Relaxed surfaces of AgAu5Si (P4/mmm)

Miller indices refer to the conventional cell with roughly a = 4.2 Å, c = 7.1 Å. A slab's termination, or an adsorbate's site, needn't be the most stable one. Unless it was free, the lattice is the bulk crystal's, which may come from another functional.

A (001) slab (4 Ag, 20 Au and 4 Si atoms), relaxed in r2SCAN:
28
Lattice="5.9133 0 0 0 5.9133 0 0 0 28.4604" pbc="T T F"
Si 2.957 0 7.599
Au 1.413 1.544 8.645
Au 4.5 1.544 8.645
Au 1.413 4.37 8.645
Au 4.5 4.37 8.645
Ag 0 0 10.68
Au 2.957 0 10.711
Au 0 2.957 10.705
Ag 2.957 2.957 10.68
Au 1.484 1.472 12.761
Au 4.429 1.472 12.761
Au 1.484 4.441 12.761
Au 4.429 4.441 12.761
Si 0 2.957 14.205
Si 2.957 0 14.255
Au 1.472 1.484 15.699
Au 4.441 1.484 15.699
Au 1.472 4.429 15.699
Au 4.441 4.429 15.699
Au 0 2.957 17.75
Ag 0 0 17.78
Au 2.957 0 17.756
Ag 2.957 2.957 17.78
Au 1.544 1.413 19.815
Au 4.37 1.413 19.815
Au 1.544 4.5 19.815
Au 4.37 4.5 19.815
Si 0 2.957 20.861

A (001) slab with CO added as an adsorbate (4 Ag, 20 Au, 1 C, 1 O and 4 Si atoms), relaxed in r2SCAN with the first 23 atoms held:
30
Lattice="5.9133 0 0 0 5.9133 0 0 0 28.4604" pbc="T T F"
Si 2.957 0 6.349
Au 1.413 1.544 7.395
Au 4.5 1.544 7.395
Au 1.413 4.37 7.395
Au 4.5 4.37 7.395
Ag 0 0 9.43
Ag 2.957 2.957 9.43
Au 2.957 0 9.461
Au 0 2.957 9.455
Au 1.484 1.472 11.511
Au 4.429 1.472 11.511
Au 1.484 4.441 11.511
Au 4.429 4.441 11.511
Si 2.957 0 13.005
Si 0 2.957 12.955
Au 1.472 1.484 14.449
Au 4.441 1.484 14.449
Au 1.472 4.429 14.449
Au 4.441 4.429 14.449
Ag 0 0 16.53
Au 2.957 0 16.506
Au 0 2.957 16.5
Ag 2.957 2.957 16.53
Au 1.557 1.399 18.595
Au 4.354 1.399 18.595
Au 1.558 4.515 18.595
Au 4.354 4.516 18.596
Si 5.911 2.958 19.551
C 0.005 2.954 21.37
O 0.011 2.951 22.516

A (001) slab with CO added as an adsorbate (4 Ag, 20 Au, 1 C, 1 O and 4 Si atoms), relaxed in r2SCAN with the first 23 atoms held:
30
Lattice="5.9133 0 0 0 5.9133 0 0 0 28.4604" pbc="T T F"
Si 2.957 0 6.349
Au 1.413 1.544 7.395
Au 4.5 1.544 7.395
Au 1.413 4.37 7.395
Au 4.5 4.37 7.395
Ag 0 0 9.43
Ag 2.957 2.957 9.43
Au 2.957 0 9.461
Au 0 2.957 9.455
Au 1.484 1.472 11.511
Au 4.429 1.472 11.511
Au 1.484 4.441 11.511
Au 4.429 4.441 11.511
Si 2.957 0 13.005
Si 0 2.957 12.955
Au 1.472 1.484 14.449
Au 4.441 1.484 14.449
Au 1.472 4.429 14.449
Au 4.441 4.429 14.449
Ag 0 0 16.53
Au 2.957 0 16.506
Au 0 2.957 16.5
Ag 2.957 2.957 16.53
Au 4.373 1.414 18.498
Au 4.371 4.499 18.497
Au 1.507 1.525 18.684
Au 1.508 4.39 18.685
Si 5.71 2.958 19.778
C 1.704 0 20.193
O 1.848 0.004 21.335
